Relaxed structures from a DFT study of EtOH adsorbed on Si0.5Ge0.5(100), with OH on each dimer's Si and H on its Ge, on alternate sides of the row

They can include metastable forms and reference structures, such as a clean host or a free molecule. Learned potentials proposed many of the starting structures, and made any amorphous part.

A slab (C2Ge28H30O5Si28), relaxed in r2SCAN+rVV10 with the first 32 atoms held:
93
Lattice="11.0667 0 0 0 11.0667 0 0 0 32" pbc="T T F"
H 3.598 0.842 5.015
H 9.121 0.841 5.006
H 4.704 1.916 5.021
H 10.257 1.954 5.036
H 0.807 3.582 5.037
H 6.372 3.599 5.017
H 1.93 4.685 5.029
H 7.483 4.721 5.046
H 9.133 6.326 5.044
H 3.584 6.371 5
H 4.724 7.489 5.036
H 10.237 7.505 5.044
H 0.831 9.102 5.049
H 6.342 9.119 5.042
H 1.928 10.234 5.017
H 7.467 10.225 5.018
Ge 2.767 0 5.959
Ge 8.3 0 5.959
Si 0 2.767 5.959
Ge 5.533 2.767 5.959
Ge 2.767 5.533 5.959
Si 8.3 5.533 5.959
Si 0 8.3 5.959
Si 5.533 8.3 5.959
Si 1.383 1.383 7.343
Ge 6.917 1.383 7.343
Si 4.15 4.15 7.343
Ge 9.683 4.15 7.343
Si 1.383 6.917 7.343
Si 6.917 6.917 7.343
Ge 4.15 9.683 7.343
Ge 9.683 9.683 7.343
Si 2.722 2.809 8.675
Si 0.046 5.517 8.703
Ge 5.54 5.527 8.721
Ge 2.758 8.273 8.741
Si 8.257 8.304 8.689
Si 5.546 11.051 8.715
Ge 0 0.043 8.759
Ge 8.333 2.739 8.788
Ge 4.118 1.391 9.989
Ge 9.66 6.901 9.993
Si 1.363 4.133 10.132
Si 6.937 4.158 10.068
Si 1.397 9.696 10.052
Si 9.718 1.397 10.226
Ge 4.167 6.91 10.216
Ge 6.906 9.673 10.165
Ge 5.531 2.781 11.382
Si 8.279 5.541 11.37
Ge 11.054 8.326 11.368
Si 2.766 11.056 11.351
Si 0.033 2.768 11.574
Ge 2.734 5.486 11.611
Si 5.545 8.299 11.627
Ge 8.341 11.063 11.632
Si 1.452 1.292 12.811
Si 6.986 6.845 12.849
Si 4.078 9.752 12.816
Ge 6.84 1.44 12.942
Ge 9.629 4.225 12.864
Ge 1.295 6.978 12.921
Si 9.771 9.611 12.912
Ge 4.228 4.096 12.969
Si 4.995 0.429 14.081
Ge 3.263 2.171 14.132
Si 10.539 6.03 14.136
Ge 8.809 7.776 14.113
Ge 2.254 8.885 14.112
Si 0.488 10.609 14.073
Ge 7.757 3.341 14.178
Si 6.048 5.116 14.168
H 8.413 8.148 15.549
H 2.837 2.472 15.583
H 8.176 2.977 15.614
H 2.665 8.544 15.558
O 5.357 10.885 15.604
O 0.015 11.054 15.602
O 10.898 5.497 15.666
O 5.674 5.555 15.699
H 5.641 6.512 15.919
H 0.567 0.639 16.044
H 5.388 8.98 16.009
H 5.857 0.4 16.185
H 0.373 6.076 16.208
O 5.627 8.157 16.463
H 7.265 9.144 17.269
H 7.579 6.691 17.546
C 6.429 8.511 17.595
C 6.946 7.248 18.239
H 5.822 9.087 18.303
H 6.119 6.602 18.536
H 7.532 7.493 19.125

A slab (C2Ge28H30O5Si28), relaxed in r2SCAN+rVV10 with the first 32 atoms held:
93
Lattice="11.0667 0 0 0 11.0667 0 0 0 32" pbc="T T F"
H 3.598 0.842 5.015
H 9.121 0.841 5.006
H 4.704 1.916 5.021
H 10.257 1.954 5.036
H 0.807 3.582 5.037
H 6.372 3.599 5.017
H 1.93 4.685 5.029
H 7.483 4.721 5.046
H 9.133 6.326 5.044
H 3.584 6.371 5
H 4.724 7.489 5.036
H 10.237 7.505 5.044
H 0.831 9.102 5.049
H 6.342 9.119 5.042
H 1.928 10.234 5.017
H 7.467 10.225 5.018
Ge 2.767 0 5.959
Ge 8.3 0 5.959
Si 0 2.767 5.959
Ge 5.533 2.767 5.959
Ge 2.767 5.533 5.959
Si 8.3 5.533 5.959
Si 0 8.3 5.959
Si 5.533 8.3 5.959
Si 1.383 1.383 7.343
Ge 6.917 1.383 7.343
Si 4.15 4.15 7.343
Ge 9.683 4.15 7.343
Si 1.383 6.917 7.343
Si 6.917 6.917 7.343
Ge 4.15 9.683 7.343
Ge 9.683 9.683 7.343
Si 2.722 2.808 8.675
Si 0.048 5.516 8.702
Ge 5.538 5.529 8.72
Ge 2.757 8.273 8.742
Si 8.256 8.304 8.688
Si 5.546 11.052 8.715
Ge 0.002 0.042 8.76
Ge 8.334 2.738 8.787
Ge 4.118 1.391 9.991
Ge 9.662 6.902 9.988
Si 1.367 4.133 10.132
Si 6.937 4.16 10.065
Si 1.399 9.695 10.057
Si 9.721 1.396 10.224
Ge 4.164 6.908 10.218
Ge 6.902 9.67 10.163
Ge 5.526 2.789 11.381
Si 8.285 5.54 11.364
Ge 11.049 8.326 11.369
Si 2.771 11.053 11.358
Si 0.038 2.769 11.572
Ge 2.732 5.484 11.619
Si 5.542 8.296 11.628
Ge 8.341 11.06 11.623
Si 1.457 1.293 12.812
Si 6.987 6.84 12.839
Si 4.079 9.746 12.83
Ge 6.84 1.439 12.922
Ge 9.635 4.225 12.86
Ge 1.285 6.977 12.924
Si 9.763 9.612 12.912
Ge 4.23 4.096 12.983
Si 5.013 0.424 14.08
Ge 3.271 2.162 14.14
Si 10.525 6.035 14.141
Ge 8.796 7.782 14.118
Ge 2.238 8.887 14.109
Si 0.48 10.614 14.067
Ge 7.767 3.327 14.166
Si 6.071 5.106 14.167
H 8.37 8.149 15.549
H 2.842 2.461 15.592
H 8.183 2.958 15.602
H 2.606 8.546 15.563
O 5.435 10.895 15.597
O 0.015 11.06 15.599
O 5.762 5.548 15.711
O 10.877 5.493 15.668
H 5.642 6.506 15.896
H 0.548 0.673 16.021
H 5.538 9.013 15.965
H 6.004 0.4 16.121
H 0.155 6.14 16.289
O 5.343 8.147 16.357
H 3.371 6.662 17.311
H 3.85 9.114 17.415
C 4.641 8.375 17.584
C 4.057 7.066 18.057
H 4.841 6.328 18.226
H 5.332 8.782 18.332
H 3.511 7.214 18.991

A slab (C2Ge28H30O5Si28), relaxed in r2SCAN+rVV10 with the first 32 atoms held:
93
Lattice="11.0667 0 0 0 11.0667 0 0 0 32" pbc="T T F"
H 3.598 0.842 5.015
H 9.121 0.841 5.006
H 4.704 1.916 5.021
H 10.257 1.954 5.036
H 0.807 3.582 5.037
H 6.372 3.599 5.017
H 1.93 4.685 5.029
H 7.483 4.721 5.046
H 9.133 6.326 5.044
H 3.584 6.371 5
H 4.724 7.489 5.036
H 10.237 7.505 5.044
H 0.831 9.102 5.049
H 6.342 9.119 5.042
H 1.928 10.234 5.017
H 7.467 10.225 5.018
Ge 2.767 0 5.959
Ge 8.3 0 5.959
Si 0 2.767 5.959
Ge 5.533 2.767 5.959
Ge 2.767 5.533 5.959
Si 8.3 5.533 5.959
Si 0 8.3 5.959
Si 5.533 8.3 5.959
Si 1.383 1.383 7.343
Ge 6.917 1.383 7.343
Si 4.15 4.15 7.343
Ge 9.683 4.15 7.343
Si 1.383 6.917 7.343
Si 6.917 6.917 7.343
Ge 4.15 9.683 7.343
Ge 9.683 9.683 7.343
Si 2.722 2.812 8.673
Si 0.048 5.518 8.703
Ge 5.535 5.529 8.72
Ge 2.755 8.274 8.742
Si 8.259 8.304 8.688
Si 5.547 11.052 8.714
Ge 0.002 0.038 8.762
Ge 8.333 2.737 8.787
Ge 4.116 1.394 9.985
Ge 9.666 6.905 9.993
Si 1.368 4.137 10.132
Si 6.933 4.159 10.062
Si 1.396 9.69 10.064
Si 9.718 1.393 10.222
Ge 4.163 6.913 10.219
Ge 6.906 9.67 10.162
Si 2.77 11.058 11.349
Ge 5.53 2.781 11.38
Si 8.281 5.539 11.356
Ge 11.056 8.316 11.392
Si 0.036 2.769 11.562
Ge 2.727 5.497 11.623
Si 5.543 8.3 11.626
Ge 8.34 11.058 11.628
Si 1.451 1.296 12.801
Ge 9.639 4.23 12.839
Si 6.988 6.841 12.835
Si 4.091 9.768 12.816
Ge 6.834 1.429 12.931
Si 9.759 9.608 12.924
Ge 4.214 4.085 12.97
Ge 1.283 6.965 12.967
Si 5.008 0.428 14.108
Ge 3.261 2.157 14.132
Ge 7.782 3.321 14.144
Si 6.064 5.081 14.12
Ge 8.802 7.764 14.123
Ge 2.255 8.909 14.089
Si 0.481 10.62 14.067
Si 10.519 5.999 14.179
H 2.696 8.651 15.549
H 2.817 2.467 15.575
H 8.184 2.981 15.591
H 8.352 8.133 15.55
O 5.371 10.93 15.627
O 0.033 11.054 15.606
O 10.809 5.432 15.683
O 5.628 5.521 15.663
H 2.802 5.879 15.778
H 0.575 0.654 16.038
H 6.264 6.064 16.138
H 5.949 0.412 16.163
H 0.32 5.968 16.283
H 1.593 7.667 16.775
C 2.729 6.07 16.857
H 3.582 6.691 17.14
O 1.505 6.779 17.145
H 1.849 4.173 17.344
H 3.618 4.213 17.415
C 2.711 4.778 17.63
H 2.659 4.972 18.702
